Relaxed structures: P6322 Ni3N(11-21) on P-1 In4Sn3O12(100)

2 cells of Ni3N(11-21) on 1 of In4Sn3O12(100), with [2-1-1-3] along [010]; the film is strained by +2.2% and −0.7% in the plane and −0.6% along its normal. The learned potential PET-MAD placed the film on the substrate, for up to three pairs of terminations. DFT then relaxed up to 6 Å on each side of the interface, with the rest of the substrate held and the rest of the film rigid, and the same atoms of each slab alone.

The interface (32 In, 24 N, 72 Ni, 96 O and 24 Sn atoms), relaxed in r2SCAN+rVV10:
248
Lattice="6.2656 0 0 -2.0471 12.3231 0 0 0 50.4" pbc="T T F"
O 0.95 8.274 7.528
O 2.179 2.003 7.616
O 3.667 9.642 7.62
O 4.714 3.438 7.693
In 0.421 2.892 7.929
Sn -0.736 9.045 8.023
O 0.594 5.059 8.224
O -0.462 11.16 8.175
In 3.726 11.538 8.539
In 4.784 5.359 8.555
O 4.369 7.373 8.781
O 5.338 1.2 8.917
In 2.377 8.504 9.039
Sn 3.494 2.382 9.053
O 3.144 4.427 9.563
O 2.174 10.652 9.654
O 0.87 2.993 10.039
O -0.282 9.268 9.997
Sn 1.271 5.021 10.141
Sn 0.283 11.239 10.097
O 2.751 0.882 10.309
O 1.622 7.01 10.42
O -1.672 11.815 10.616
O -0.712 5.517 10.655
Sn -0.089 1.503 10.977
O 4.462 2.654 11.034
In -1.08 7.62 10.985
O 3.342 8.738 11.156
In 3.116 10.683 11.896
In 4.155 4.54 11.982
O 2.018 4.926 12.027
O 0.929 11.012 12.039
In 3.163 1.238 12.423
Sn 2.181 7.419 12.435
O 5.121 0.469 12.51
O 1.104 1.909 12.576
O 4.074 6.649 12.632
O 0.196 8.101 12.595
O -1.617 10.739 13.522
O 3.394 3.127 13.614
O -0.628 4.589 13.644
O 2.262 9.258 13.592
In 1.324 3.816 13.705
Sn 0.256 9.95 13.688
O 2.503 0.221 14.16
In 0.347 0.496 14.183
O 1.537 6.44 14.16
In -0.67 6.657 14.282
O -0.948 8.615 14.937
O -0.005 2.4 15.05
Sn 4.527 3.603 15.223
In 3.452 9.773 15.243
O 4.108 5.628 15.514
O 3.185 11.924 15.571
O 0.844 10.403 15.657
O 1.842 4.174 15.793
Sn 3.285 0.08 16.032
Sn 2.216 6.195 16.097
O 3.658 2.101 16.336
O 2.609 8.195 16.472
O 1.392 0.647 16.615
O 0.269 6.674 16.558
Sn 0.973 2.671 16.907
In 0.001 8.825 16.887
O 5.505 3.875 17.08
O 4.402 9.983 17.192
In 4.124 11.941 17.847
In 5.154 5.779 17.947
O 2.998 6.054 17.969
O 1.916 12.158 17.969
In 4.176 2.459 18.424
Sn 3.197 8.648 18.441
O -0.137 1.685 18.485
O 2.106 3.148 18.515
O 1.191 9.34 18.537
O -1.195 7.859 18.608
O -0.621 11.949 19.497
O 4.391 4.337 19.59
O 0.369 5.799 19.619
O 3.259 10.468 19.568
In 2.321 5.026 19.68
Sn 1.253 11.16 19.664
O 3.499 1.431 20.135
O 2.534 7.65 20.136
In 1.343 1.706 20.158
In 0.326 7.867 20.258
O 0.048 9.825 20.913
O 0.992 3.609 21.025
Sn -0.741 4.813 21.198
In -1.817 10.983 21.218
O -0.037 0.81 21.546
O 5.105 6.837 21.49
O 1.841 11.613 21.633
O 2.839 5.383 21.768
Sn 4.282 1.29 22.008
Sn 3.212 7.404 22.073
O 4.655 3.311 22.312
O 3.606 9.404 22.448
O 1.265 7.884 22.534
O 2.389 1.857 22.59
Sn 1.97 3.881 22.882
In 0.998 10.035 22.862
O 0.237 5.085 23.055
O -0.867 11.192 23.167
In 0.902 0.827 23.823
O 4.96 1.044 23.945
In -0.115 6.988 23.922
O 3.995 7.264 23.945
In 5.173 3.668 24.4
Sn 4.194 9.857 24.416
O 0.859 2.895 24.461
O 3.103 4.358 24.491
O 2.188 10.55 24.512
O -0.198 9.069 24.583
O 2.428 0.834 25.466
O 4.252 11.679 25.53
Sn 4.299 0.05 25.635
O -0.887 5.554 25.552
O 1.363 7.014 25.596
In 3.316 6.244 25.654
O 4.506 2.641 26.12
In 2.351 2.922 26.107
O 3.56 8.855 26.121
In 1.346 9.086 26.214
O 1.036 11.033 26.895
O 1.964 4.81 27.001
Sn 0.255 6.018 27.136
In -0.808 12.184 27.142
O 0.932 2.03 27.465
O -0.156 8.061 27.489
O 4.882 0.484 27.603
O 3.803 6.583 27.749
Sn 5.261 2.489 28.015
Sn 4.212 8.588 28.099
O -0.693 4.569 28.287
O 2.283 9.088 28.439
O -1.71 10.638 28.445
O 3.374 3.052 28.528
In 2.042 11.232 28.831
Sn 2.974 5.064 28.854
O 1.23 6.338 28.995
O 2.188 0.18 29.09
In 1.79 2.124 29.608
In 0.838 8.246 29.726
O -0.335 2.048 29.893
O -1.299 8.133 29.948
O 1.657 4.096 30.183
O 0.643 10.244 30.235
In -0.173 5.208 30.275
Sn -1.114 11.341 30.291
O 3.961 5.339 30.602
O 3.052 11.47 30.656
Ni 5.632 2.052 31.818
Ni 4.615 8.183 31.85
Ni 1.288 4.058 32.106
Ni 2.879 6.102 32.056
Ni 1.889 12.239 32.051
N 1.232 2.145 32.188
N 0.202 8.292 32.232
Ni 0.253 10.205 32.154
Ni 4.641 4.457 32.298
Ni 3.674 10.612 32.324
Ni 1.453 0.337 32.406
Ni 3.073 2.308 32.36
Ni 0.429 6.495 32.45
Ni 2.045 8.473 32.365
N 4.456 1.325 33.064
N 3.422 7.492 33.089
Ni 5.72 0.258 33.955
Ni 1.104 2.353 33.993
Ni 2.889 4.373 34.014
Ni 4.689 6.413 33.955
Ni 0.083 8.508 34.033
Ni 1.881 10.537 34.025
N 4.78 4.53 34.092
N 3.771 10.694 34.117
Ni 3.148 0.627 34.301
Ni 4.886 2.677 34.277
Ni 0.36 4.789 34.273
Ni 2.13 6.787 34.317
Ni 3.862 8.837 34.3
Ni -0.652 10.964 34.292
N 1.609 3.715 35.176
N 0.595 9.883 35.188
Ni 1.116 0.6 35.941
Ni 0.091 6.755 35.939
Ni 2.902 2.647 35.971
Ni 4.619 4.695 35.959
Ni 1.88 8.806 35.982
Ni 3.599 10.855 35.971
N 2.975 0.794 36.126
N 1.95 6.95 36.135
Ni 4.837 1.006 36.285
Ni 0.289 3.021 36.284
Ni 2.069 5.092 36.342
Ni 3.813 7.166 36.291
Ni -0.729 9.184 36.291
Ni 1.052 11.261 36.347
N 5.067 6.088 37.131
N 4.043 12.249 37.131
Ni 4.563 2.981 37.933
Ni 3.54 9.142 37.933
Ni 2.804 0.893 37.977
Ni 0.069 5.029 37.97
Ni 1.781 7.055 37.977
Ni -0.955 11.191 37.97
N 0.155 3.165 38.122
N -0.868 9.326 38.122
Ni 0.278 1.304 38.313
Ni 2.011 3.391 38.268
Ni 3.75 5.41 38.274
Ni -0.746 7.466 38.313
Ni 0.988 9.553 38.268
Ni 2.726 11.572 38.274
N 3.266 2.307 39.1
N 2.242 8.468 39.1
Ni 4.554 1.256 39.932
Ni 0.001 3.301 39.943
Ni 1.734 5.347 39.91
Ni 3.53 7.417 39.932
Ni -1.023 9.462 39.943
Ni 0.71 11.509 39.91
N 3.591 5.556 40.118
N 2.568 11.717 40.118
Ni 1.957 1.664 40.264
Ni 3.683 3.692 40.277
Ni -0.815 5.795 40.286
Ni 0.933 7.826 40.264
Ni 2.659 9.853 40.277
Ni -1.839 11.957 40.286
N 0.419 4.71 41.208
N -0.604 10.872 41.208
Ni 1.71 3.634 41.936
Ni 0.686 9.795 41.936
Ni -0.018 1.643 42.01
Ni 3.469 5.639 41.971
Ni -1.042 7.805 42.01
Ni 2.445 11.801 41.971
Ni 1.984 0.016 42.141
Ni 5.291 3.955 42.077
Ni 0.961 6.178 42.141
Ni 4.268 10.117 42.077
N 1.852 1.831 42.16
N 0.829 7.993 42.16
Ni 3.699 1.977 42.263
Ni 2.675 8.138 42.263
N 4.926 0.899 42.891
N 3.902 7.06 42.891

The strained slab of P6322 Ni3N(11-21) alone (24 N and 72 Ni atoms), relaxed in r2SCAN+rVV10:
96
Lattice="6.2656 0 0 -2.0471 12.3231 0 0 0 24" pbc="T T F"
Ni 5.834 2.015 6.611
N 1.382 2.144 6.58
Ni 1.229 3.953 6.644
Ni 4.81 8.177 6.611
N 0.358 8.305 6.579
Ni 0.205 10.114 6.644
Ni 2.899 5.839 6.691
Ni 1.876 12.001 6.691
Ni 3.185 2.309 6.824
Ni 2.162 8.471 6.824
Ni 1.505 0.317 6.917
Ni 5.003 4.382 6.88
Ni 0.482 6.479 6.917
Ni 3.98 10.544 6.88
N 4.46 1.202 7.504
N 3.436 7.364 7.504
Ni 5.74 0.197 8.449
Ni 4.717 6.358 8.449
Ni 1.181 2.225 8.52
Ni 2.944 4.272 8.5
Ni 0.158 8.386 8.52
Ni 1.921 10.434 8.5
N 4.807 4.482 8.644
N 3.784 10.644 8.644
Ni 3.16 0.608 8.825
Ni 4.893 2.621 8.824
Ni 0.407 4.758 8.781
Ni 2.136 6.769 8.825
Ni 3.869 8.782 8.823
Ni -0.616 10.919 8.781
N 1.627 3.634 9.653
N 0.603 9.796 9.653
Ni 1.13 0.537 10.451
Ni 2.91 2.586 10.486
Ni 4.633 4.636 10.484
Ni 0.107 6.699 10.451
Ni 1.886 8.748 10.486
Ni 3.61 10.797 10.484
N 2.999 0.726 10.645
N 1.975 6.888 10.645
Ni 4.856 0.95 10.787
Ni 0.302 2.968 10.784
Ni 2.074 5.031 10.818
Ni 3.833 7.112 10.787
Ni -0.721 9.129 10.784
Ni 1.05 11.192 10.818
N 5.081 6.035 11.635
N 4.057 12.197 11.635
Ni 4.577 2.928 12.437
Ni 3.554 9.09 12.437
Ni 2.818 0.84 12.481
Ni 0.083 4.976 12.473
Ni 1.795 7.002 12.481
Ni -0.941 11.138 12.473
N 0.169 3.112 12.626
N -0.854 9.274 12.626
Ni 0.292 1.251 12.816
Ni 2.025 3.338 12.772
Ni 3.764 5.358 12.778
Ni -0.732 7.413 12.816
Ni 1.001 9.5 12.772
Ni 2.74 11.519 12.778
N 3.28 2.254 13.604
N 2.256 8.416 13.604
Ni 4.567 1.203 14.436
Ni 0.014 3.248 14.446
Ni 1.748 5.295 14.414
Ni 3.544 7.365 14.436
Ni -1.009 9.41 14.446
Ni 0.724 11.456 14.414
N 3.605 5.503 14.622
N 2.581 11.664 14.622
Ni 1.971 1.612 14.768
Ni 3.697 3.639 14.78
Ni -0.801 5.742 14.79
Ni 0.947 7.773 14.768
Ni 2.673 9.8 14.78
Ni -1.825 11.904 14.79
N 0.433 4.658 15.712
N -0.59 10.819 15.712
Ni 1.724 3.581 16.439
Ni 0.7 9.742 16.439
Ni -0.005 1.59 16.514
Ni 3.483 5.586 16.475
Ni -1.028 7.752 16.514
Ni 2.459 11.748 16.475
Ni 5.305 3.902 16.581
Ni 0.975 6.125 16.644
Ni 4.282 10.064 16.581
Ni -0.049 12.286 16.644
N 1.866 1.778 16.663
N 0.843 7.94 16.663
Ni 3.713 1.924 16.767
Ni 2.689 8.085 16.767
N 4.939 0.846 17.395
N 3.916 7.008 17.395

The interface (32 In, 24 N, 72 Ni, 96 O and 24 Sn atoms), relaxed in r2SCAN+rVV10:
248
Lattice="6.2656 0 0 -2.0471 12.3231 0 0 0 48" pbc="T T F"
O 0.95 8.274 6.576
O 2.179 2.003 6.663
O 4.714 3.438 6.741
O 3.667 9.642 6.668
In 0.421 2.892 6.976
Sn -0.736 9.045 7.07
O -0.462 11.16 7.222
O 0.594 5.059 7.271
In 4.784 5.359 7.602
In 3.726 11.538 7.586
O 4.369 7.373 7.828
O 5.338 1.2 7.965
Sn 3.494 2.382 8.1
In 2.377 8.504 8.086
O 3.144 4.427 8.611
O 2.174 10.652 8.701
O -0.282 9.268 9.044
O 0.87 2.993 9.086
Sn 0.283 11.239 9.144
Sn 1.271 5.021 9.189
O 2.751 0.882 9.357
O 1.622 7.01 9.467
O -0.712 5.517 9.702
O -1.672 11.815 9.663
Sn -0.089 1.503 10.024
In -1.08 7.62 10.032
O 4.462 2.654 10.081
O 3.342 8.738 10.204
In 3.116 10.683 10.944
In 4.155 4.54 11.029
O 2.018 4.926 11.075
O 0.929 11.012 11.086
In 3.163 1.238 11.47
Sn 2.181 7.419 11.483
O 5.121 0.469 11.558
O 1.104 1.909 11.623
O 0.196 8.101 11.642
O 4.074 6.649 11.68
O 2.262 9.258 12.639
O -1.617 10.739 12.569
O 3.394 3.127 12.661
O -0.628 4.589 12.691
Sn 0.256 9.95 12.736
In 1.324 3.816 12.752
O 2.503 0.221 13.207
In 0.347 0.496 13.23
O 1.537 6.44 13.207
In -0.67 6.657 13.329
O -0.948 8.615 13.985
O -0.005 2.4 14.097
Sn 4.527 3.603 14.27
In 3.452 9.773 14.29
O 4.108 5.628 14.562
O 3.185 11.924 14.618
O 0.844 10.403 14.704
O 1.842 4.174 14.84
Sn 3.285 0.08 15.079
Sn 2.216 6.195 15.144
O 3.658 2.101 15.384
O 2.609 8.195 15.519
O 0.269 6.674 15.606
O 1.392 0.647 15.662
In 0.001 8.825 15.934
Sn 0.973 2.671 15.954
O 5.505 3.875 16.127
O 4.402 9.983 16.239
In 4.124 11.941 16.895
In 5.154 5.779 16.994
O 2.998 6.054 17.017
O 1.916 12.158 17.017
O -0.137 1.685 17.533
In 4.176 2.459 17.472
Sn 3.197 8.648 17.488
O 2.106 3.148 17.562
O 1.191 9.34 17.584
O -1.195 7.859 17.655
O -0.621 11.949 18.544
O 4.391 4.337 18.637
O 3.259 10.468 18.615
In 2.321 5.026 18.728
O 0.369 5.799 18.667
Sn 1.253 11.16 18.711
O 3.499 1.431 19.183
In 1.343 1.706 19.206
O 2.534 7.65 19.183
In 0.326 7.867 19.305
O 0.048 9.825 19.96
O 0.992 3.609 20.072
Sn -0.741 4.813 20.245
In -1.817 10.983 20.265
O 5.105 6.837 20.537
O -0.037 0.81 20.594
O 1.841 11.613 20.68
O 2.839 5.383 20.816
Sn 4.282 1.29 21.055
Sn 3.212 7.404 21.12
O 4.655 3.311 21.359
O 3.606 9.404 21.495
O 2.389 1.857 21.638
O 1.265 7.884 21.581
Sn 1.97 3.881 21.93
In 0.998 10.035 21.909
O 0.237 5.085 22.102
O -0.867 11.192 22.215
In 0.902 0.827 22.87
O 4.96 1.044 22.992
In -0.115 6.988 22.969
O 3.995 7.264 22.992
In 5.173 3.668 23.447
O 0.859 2.895 23.508
O 3.103 4.358 23.538
Sn 4.194 9.857 23.464
O -0.198 9.069 23.631
O 2.188 10.55 23.56
O 2.427 0.84 24.512
O -0.881 5.566 24.582
O 4.255 11.693 24.559
Sn 4.303 0.054 24.677
In 3.31 6.242 24.679
O 1.351 7.016 24.659
O 3.546 8.843 25.14
O 4.505 2.635 25.162
In 2.357 2.913 25.171
In 1.343 9.085 25.28
O 1.06 11.039 25.946
O 1.993 4.798 26.06
Sn 0.266 5.992 26.184
In -0.806 12.184 26.188
O 4.877 0.496 26.639
O 0.968 2.006 26.578
O -0.158 8.018 26.608
O 3.753 6.614 26.739
Sn 5.288 2.464 27.062
Sn 4.193 8.564 27.119
O -0.705 4.513 27.209
O -1.673 10.554 27.301
O 2.272 9.08 27.5
O 3.409 3.03 27.613
Sn 2.996 5.086 27.904
In 2.008 11.262 27.894
O 1.142 6.222 28.084
O 2.057 0.054 28.192
In 1.888 2.049 28.756
In 0.855 8.183 28.797
O -0.241 2.497 29.079
O -1.294 8.66 29.151
Sn -1.139 10.933 29.246
In -0.167 4.777 29.278
O 4.228 5.823 29.302
O 3.343 11.996 29.314
O 1.88 4.094 29.382
O 0.825 10.221 29.413
N 3.217 1.272 30.529
N 2.148 7.441 30.544
Ni 4.508 0.081 30.985
Ni 3.426 6.236 31
Ni -0.131 2.126 31.157
Ni -1.159 8.215 31.213
Ni 1.822 4.254 31.326
Ni 0.842 10.427 31.353
Ni 1.959 0.512 31.536
N 3.656 4.419 31.544
N 2.673 10.577 31.524
Ni 3.74 2.571 31.62
Ni 0.899 6.661 31.55
Ni 2.723 8.726 31.634
Ni 4.475 10.746 31.685
Ni 5.444 4.603 31.751
N 0.466 3.421 32.309
N -0.529 9.561 32.3
Ni -0.019 0.425 33.202
Ni 1.73 2.416 33.19
Ni -1.048 6.597 33.225
Ni 0.719 8.574 33.215
Ni 3.423 4.465 33.33
Ni 2.428 10.643 33.305
N 1.831 0.552 33.398
N 0.807 6.712 33.411
Ni 3.702 0.786 33.473
Ni 2.677 6.94 33.475
Ni 5.457 2.801 33.556
Ni 0.923 4.861 33.583
Ni 4.445 8.986 33.556
Ni -0.09 11.025 33.584
N 3.926 5.92 34.4
N 2.908 12.086 34.392
Ni 1.686 0.713 35.229
Ni 3.437 2.756 35.208
Ni 5.197 4.832 35.212
Ni 0.659 6.869 35.239
Ni 2.413 8.924 35.203
Ni 4.179 11 35.21
N 5.293 2.976 35.386
N 4.267 9.141 35.385
Ni 0.881 3.195 35.549
Ni 2.611 5.234 35.539
Ni 1.593 11.396 35.535
Ni 5.406 1.118 35.571
Ni 4.378 7.284 35.573
Ni -0.144 9.356 35.553
N 2.135 2.118 36.384
N 1.112 8.279 36.384
Ni 3.401 1.062 37.228
Ni 5.12 3.083 37.228
Ni 0.608 5.17 37.181
Ni 2.377 7.223 37.228
Ni 4.096 9.245 37.228
Ni -0.415 11.332 37.181
N 2.466 5.358 37.37
N 1.443 11.52 37.37
Ni 0.817 1.448 37.529
Ni 4.322 5.584 37.521
Ni -0.206 7.609 37.529
Ni 3.299 11.746 37.521
Ni 2.587 3.496 37.566
Ni 1.563 9.658 37.566
N -0.687 4.498 38.349
N -1.711 10.66 38.349
Ni 5.057 1.368 39.165
Ni 0.616 3.47 39.214
Ni 2.305 5.501 39.187
Ni 4.033 7.53 39.165
Ni -0.408 9.632 39.214
Ni 1.282 11.662 39.187
N 0.646 1.602 39.375
N -0.377 7.763 39.375
Ni 4.265 3.839 39.493
Ni -0.28 5.892 39.525
Ni 3.241 10.001 39.493
Ni -1.303 12.053 39.525
Ni 2.513 1.814 39.561
Ni 1.49 7.976 39.561
N 3.738 0.718 40.485
N 2.715 6.879 40.485
Ni 0.516 1.767 41.147
Ni 2.309 3.833 41.093
Ni -0.507 7.929 41.147
Ni 1.286 9.994 41.093
Ni 4.026 5.817 41.195
Ni 3.002 11.979 41.195
Ni 1.299 6.095 41.318
Ni 0.276 12.256 41.318
Ni 4.295 2.196 41.391
N 4.141 4.004 41.41
Ni -0.298 4.162 41.377
Ni 3.271 8.357 41.391
N 3.118 10.166 41.41
Ni -1.322 10.323 41.377

The strained slab of P6322 Ni3N(11-21) alone (24 N and 72 Ni atoms), relaxed in r2SCAN+rVV10:
96
Lattice="6.2656 0 0 -2.0471 12.3231 0 0 0 24" pbc="T T F"
N 3.28 1.086 6.612
N 2.256 7.248 6.612
Ni 4.545 0.083 7.25
Ni 3.521 6.245 7.25
Ni 1.877 4.223 7.344
N 3.695 4.409 7.33
Ni 0.853 10.385 7.344
N 2.671 10.571 7.33
Ni -0.011 1.963 7.425
Ni -1.034 8.124 7.425
Ni 1.943 0.449 7.531
Ni 3.795 2.531 7.451
Ni 0.92 6.611 7.531
Ni 2.772 8.692 7.451
Ni 5.486 4.55 7.597
Ni 4.463 10.711 7.597
N 0.513 3.459 8.279
N -0.51 9.62 8.279
Ni -0.008 0.345 9.231
Ni 1.797 2.428 9.198
Ni 3.505 4.449 9.233
Ni -1.031 6.506 9.231
Ni 0.773 8.59 9.198
Ni 2.482 10.61 9.233
N 1.847 0.558 9.384
N 0.824 6.719 9.384
Ni 5.433 2.814 9.547
Ni 4.41 8.976 9.547
Ni 3.7 0.786 9.552
Ni 0.93 4.859 9.557
Ni 2.677 6.948 9.552
Ni -0.093 11.021 9.557
N 3.925 5.854 10.389
N 2.902 12.015 10.389
Ni 1.681 0.693 11.223
Ni 3.439 2.758 11.203
Ni 5.211 4.809 11.223
Ni 0.657 6.855 11.223
Ni 2.416 8.919 11.203
Ni 4.188 10.971 11.223
N 5.3 2.946 11.366
N 4.277 9.108 11.366
Ni 0.888 3.166 11.516
Ni 2.607 5.189 11.516
Ni -0.135 9.328 11.516
Ni 1.583 11.351 11.516
Ni 5.406 1.089 11.555
Ni 4.382 7.251 11.555
N 2.137 2.095 12.369
N 1.114 8.257 12.369
Ni 3.403 1.039 13.214
Ni 5.122 3.061 13.214
Ni 0.61 5.148 13.166
Ni 2.379 7.201 13.214
Ni 4.098 9.222 13.214
Ni -0.413 11.31 13.166
N 2.469 5.336 13.355
N 1.445 11.498 13.355
Ni 0.819 1.425 13.515
Ni 4.324 5.562 13.507
Ni -0.204 7.587 13.515
Ni 3.301 11.723 13.507
Ni 2.589 3.474 13.552
Ni 1.565 9.636 13.552
N -0.685 4.476 14.335
N -1.709 10.638 14.335
Ni 5.059 1.346 15.151
Ni 0.618 3.448 15.2
Ni 2.308 5.479 15.172
Ni 4.035 7.507 15.151
Ni -0.406 9.61 15.2
Ni 1.284 11.64 15.172
N 0.648 1.579 15.361
N -0.375 7.741 15.361
Ni 2.515 1.792 15.547
Ni 4.267 3.817 15.479
Ni -0.278 5.869 15.511
Ni 1.492 7.953 15.547
Ni 3.243 9.978 15.479
Ni -1.301 12.031 15.511
N 3.74 0.695 16.471
N 2.717 6.857 16.471
Ni 0.518 1.745 17.132
Ni 2.312 3.81 17.079
Ni -0.505 7.906 17.132
Ni 1.288 9.972 17.079
Ni 4.028 5.795 17.18
Ni 3.004 11.956 17.18
Ni 1.301 6.072 17.304
Ni 0.278 12.234 17.304
Ni 4.297 2.173 17.377
N 4.143 3.982 17.396
Ni -0.296 4.139 17.363
Ni 3.274 8.335 17.377
N 3.12 10.143 17.396
Ni -1.32 10.301 17.363
